Relaxed structures: P-3m1 MgBe2N2(0001) on Fm-3m MgO(100)

6 cells of MgBe2N2(0001) on 5 of MgO(100), with [11-20] along [011]; the film is strained by +0.7% and −3.1% in the plane and +0.5% along its normal. The learned potential PET-MAD placed the film on the substrate, for up to three pairs of terminations. DFT then relaxed up to 6 Å on each side of the interface, with the rest of the substrate held and the rest of the film rigid, and the same atoms of each slab alone.

The interface (48 Be, 69 Mg, 48 N and 45 O atoms), relaxed in r2SCAN+rVV10:
210
Lattice="2.9591 0 0 0 14.7953 0 0 0 51.2" pbc="T T F"
O 1.477 1.479 6.644
O 1.477 4.438 6.644
O 1.477 7.398 6.644
O 1.477 10.357 6.644
O 1.477 13.316 6.644
Mg 2.956 0 6.66
Mg 2.956 2.959 6.66
Mg 2.956 5.918 6.66
Mg 2.956 8.877 6.66
Mg 2.956 11.836 6.66
Mg 1.477 1.479 8.749
Mg 1.477 4.438 8.749
Mg 1.477 7.398 8.749
Mg 1.477 10.357 8.749
Mg 1.477 13.316 8.749
O 2.956 -0.001 8.767
O 2.956 2.958 8.767
O 2.956 5.918 8.767
O 2.956 8.877 8.767
O 2.956 11.836 8.767
Mg 2.957 0 10.843
Mg 2.957 2.959 10.843
Mg 2.957 5.918 10.843
Mg 2.957 8.877 10.843
Mg 2.957 11.836 10.843
O 1.478 1.479 10.861
O 1.478 4.438 10.861
O 1.478 7.397 10.861
O 1.478 10.356 10.861
O 1.478 13.315 10.861
O 0 0 12.943
Mg 1.48 1.479 12.943
O 0 2.959 12.943
Mg 1.48 4.439 12.943
O 0 5.918 12.943
Mg 1.48 7.398 12.943
O 0 8.877 12.943
Mg 1.48 10.357 12.943
O 0 11.836 12.943
Mg 1.48 13.316 12.943
Mg 0 0 15.036
O 1.48 1.479 15.036
Mg 0 2.959 15.036
O 1.48 4.439 15.036
Mg 0 5.918 15.036
O 1.48 7.398 15.036
Mg 0 8.877 15.036
O 1.48 10.357 15.036
Mg 0 11.836 15.036
O 1.48 13.316 15.036
O 0 0 17.128
Mg 1.48 1.479 17.128
O 0 2.959 17.128
Mg 1.48 4.439 17.128
O 0 5.918 17.128
Mg 1.48 7.398 17.128
O 0 8.877 17.128
Mg 1.48 10.357 17.128
O 0 11.836 17.128
Mg 1.48 13.316 17.128
O 1.48 1.468 19.231
Mg 0 2.958 19.229
O 1.48 4.448 19.225
Mg 0.001 5.929 19.226
O 1.48 7.402 19.22
Mg 0.001 8.875 19.223
O 1.48 10.36 19.225
Mg 0.001 11.838 19.222
O 1.481 13.316 19.222
Mg 0.001 14.792 19.228
Mg 1.481 1.474 21.337
O 0.001 2.96 21.296
Mg 1.481 4.44 21.313
O 0.002 5.96 21.332
Mg 1.482 7.432 21.331
O 0.002 8.867 21.319
Mg 1.481 10.343 21.315
O 0.002 11.86 21.32
Mg 1.482 13.309 21.317
O 0.002 14.754 21.356
O 1.478 10.362 23.333
O 1.478 1.473 23.382
Mg 0.004 2.978 23.395
O 1.481 4.456 23.364
Mg 2.957 5.922 23.387
Mg 0.001 11.792 23.392
Mg 0.007 8.928 23.501
Mg 0.003 14.78 23.475
O 1.488 7.456 23.575
O 1.491 13.256 23.614
Be 1.512 7.892 25.526
Be 1.513 13.136 25.486
Be 0.052 10.504 25.76
N 0.037 8.826 25.938
Be 0.047 0.775 25.967
Be 1.521 3.119 25.965
Be 0.048 5.496 25.972
N 0.037 13.923 26.049
N 1.529 11.368 26.098
N 1.526 6.319 26.225
N 0.042 3.897 26.259
N 1.526 1.525 26.357
Mg 1.527 9.705 27.523
Mg 0.044 12.227 27.479
Mg 0.043 7.28 27.56
Mg 1.525 14.633 27.615
Mg 0.044 2.329 27.738
Mg 1.525 4.782 27.723
N 0.045 5.634 29.043
N 1.525 8.102 28.985
N 0.046 10.56 28.971
N 1.525 13.03 28.992
N 0.045 0.69 29.054
N 1.525 3.167 29.075
Be 1.525 11.378 29.435
Be 1.525 1.492 29.531
Be 0.045 3.984 29.55
Be 1.525 6.464 29.497
Be 0.046 8.927 29.464
Be 0.045 13.831 29.489
Be 0.046 0.705 30.809
Be 1.526 3.171 30.809
Be 0.046 5.637 30.809
Be 1.526 8.103 30.809
Be 0.046 10.569 30.809
Be 1.526 13.035 30.809
N 1.525 1.521 31.286
N 0.045 3.986 31.286
N 1.525 6.452 31.286
N 0.045 8.918 31.286
N 1.525 11.384 31.286
N 0.045 13.85 31.286
Mg 0.046 2.347 32.69
Mg 1.526 4.813 32.69
Mg 0.046 7.279 32.69
Mg 1.526 9.745 32.69
Mg 0.046 12.21 32.69
Mg 1.526 14.676 32.69
N 0.048 0.708 34.093
N 1.527 3.174 34.093
N 0.048 5.64 34.093
N 1.527 8.106 34.093
N 0.048 10.572 34.093
N 1.527 13.038 34.093
Be 1.525 1.523 34.57
Be 0.046 3.989 34.57
Be 1.525 6.455 34.57
Be 0.046 8.921 34.57
Be 1.525 11.387 34.57
Be 0.046 13.853 34.57
Be 0.046 0.705 35.889
Be 1.526 3.171 35.889
Be 0.046 5.637 35.889
Be 1.526 8.103 35.889
Be 0.046 10.569 35.889
Be 1.526 13.035 35.889
N 1.525 1.521 36.366
N 0.045 3.986 36.366
N 1.525 6.452 36.366
N 0.045 8.918 36.366
N 1.525 11.384 36.366
N 0.045 13.85 36.366
Mg 0.046 2.347 37.77
Mg 1.526 4.813 37.77
Mg 0.046 7.279 37.77
Mg 1.526 9.745 37.77
Mg 0.046 12.21 37.77
Mg 1.526 14.676 37.77
N 0.048 0.708 39.172
N 1.527 3.174 39.172
N 0.048 5.64 39.172
N 1.527 8.106 39.172
N 0.048 10.572 39.172
N 1.527 13.038 39.172
Be 1.525 1.523 39.65
Be 0.046 3.989 39.65
Be 1.525 6.455 39.65
Be 0.046 8.921 39.65
Be 1.525 11.387 39.65
Be 0.046 13.853 39.65
Be 0.046 0.712 40.955
Be 1.526 3.178 40.955
Be 0.046 5.644 40.955
Be 1.526 8.11 40.955
Be 0.046 10.575 40.955
Be 1.526 13.041 40.955
N 1.526 1.528 41.424
N 0.046 3.994 41.424
N 1.526 6.46 41.424
N 0.046 8.925 41.424
N 1.526 11.391 41.424
N 0.046 13.857 41.424
Mg 0.049 2.368 42.83
Mg 1.529 4.834 42.83
Mg 0.049 7.299 42.83
Mg 1.529 9.765 42.83
Mg 0.049 12.231 42.83
Mg 1.529 14.697 42.83
N 0.05 0.746 44.28
N 1.529 3.212 44.28
N 0.05 5.678 44.28
N 1.529 8.144 44.28
N 0.05 10.61 44.28
N 1.529 13.075 44.28
Be 1.528 1.565 44.63
Be 0.049 4.031 44.63
Be 1.528 6.497 44.63
Be 0.049 8.963 44.63
Be 1.528 11.429 44.63
Be 0.049 13.895 44.63

The strained slab of P-3m1 MgBe2N2(0001) alone (48 Be, 24 Mg and 48 N atoms), relaxed in r2SCAN+rVV10:
120
Lattice="2.9591 0 0 0 14.7953 0 0 0 32" pbc="T T F"
Be 0.052 0.672 6.585
Be 1.531 3.138 6.585
Be 0.052 5.603 6.584
Be 1.531 8.069 6.585
Be 0.052 10.535 6.585
Be 1.531 13.001 6.585
N 1.531 1.492 6.934
N 0.052 3.958 6.934
N 1.531 6.424 6.934
N 0.052 8.89 6.934
N 1.531 11.355 6.934
N 0.052 13.822 6.933
Mg 0.052 2.338 8.387
Mg 1.532 4.804 8.387
Mg 0.052 7.269 8.387
Mg 1.532 9.735 8.387
Mg 0.052 12.201 8.387
Mg 1.532 14.667 8.387
N 0.052 0.71 9.796
N 1.532 3.176 9.796
N 0.052 5.642 9.796
N 1.532 8.108 9.796
N 0.052 10.574 9.796
N 1.532 13.04 9.796
Be 1.532 1.526 10.272
Be 0.052 3.992 10.272
Be 1.532 6.458 10.272
Be 0.052 8.923 10.272
Be 1.532 11.389 10.272
Be 0.052 13.855 10.272
Be 0.052 0.716 11.579
Be 1.532 3.182 11.579
Be 0.052 5.648 11.579
Be 1.532 8.114 11.579
Be 0.052 10.579 11.579
Be 1.532 13.045 11.579
N 1.531 1.531 12.057
N 0.051 3.997 12.057
N 1.531 6.463 12.057
N 0.051 8.929 12.057
N 1.531 11.395 12.057
N 0.051 13.861 12.057
Mg 0.052 2.358 13.46
Mg 1.532 4.824 13.46
Mg 0.052 7.289 13.46
Mg 1.532 9.755 13.46
Mg 0.052 12.221 13.46
Mg 1.532 14.687 13.46
N 0.054 0.719 14.863
N 1.533 3.185 14.863
N 0.054 5.651 14.863
N 1.533 8.117 14.863
N 0.054 10.583 14.863
N 1.533 13.049 14.863
Be 1.532 1.534 15.34
Be 0.052 4 15.34
Be 1.532 6.466 15.34
Be 0.052 8.932 15.34
Be 1.532 11.398 15.34
Be 0.052 13.864 15.34
Be 0.052 0.716 16.659
Be 1.532 3.182 16.659
Be 0.052 5.648 16.659
Be 1.532 8.114 16.659
Be 0.052 10.579 16.659
Be 1.532 13.045 16.659
N 1.531 1.531 17.137
N 0.051 3.997 17.137
N 1.531 6.463 17.137
N 0.051 8.929 17.137
N 1.531 11.395 17.137
N 0.051 13.861 17.137
Mg 0.052 2.358 18.54
Mg 1.532 4.824 18.54
Mg 0.052 7.289 18.54
Mg 1.532 9.755 18.54
Mg 0.052 12.221 18.54
Mg 1.532 14.687 18.54
N 0.054 0.719 19.942
N 1.533 3.185 19.942
N 0.054 5.651 19.942
N 1.533 8.117 19.942
N 0.054 10.583 19.942
N 1.533 13.049 19.942
Be 1.532 1.534 20.42
Be 0.052 4 20.42
Be 1.532 6.466 20.42
Be 0.052 8.932 20.42
Be 1.532 11.398 20.42
Be 0.052 13.864 20.42
Be 0.053 0.723 21.725
Be 1.532 3.188 21.725
Be 0.053 5.654 21.725
Be 1.532 8.12 21.725
Be 0.053 10.586 21.725
Be 1.532 13.052 21.725
N 1.532 1.538 22.195
N 0.052 4.004 22.195
N 1.532 6.47 22.195
N 0.052 8.936 22.195
N 1.532 11.402 22.195
N 0.052 13.868 22.195
Mg 0.055 2.378 23.6
Mg 1.535 4.844 23.6
Mg 0.055 7.31 23.6
Mg 1.535 9.776 23.6
Mg 0.055 12.242 23.6
Mg 1.535 14.708 23.6
N 0.056 0.757 25.051
N 1.536 3.223 25.051
N 0.056 5.688 25.051
N 1.536 8.154 25.051
N 0.056 10.62 25.051
N 1.536 13.086 25.051
Be 1.534 1.576 25.401
Be 0.055 4.042 25.401
Be 1.534 6.508 25.401
Be 0.055 8.974 25.401
Be 1.534 11.439 25.401
Be 0.055 13.905 25.401
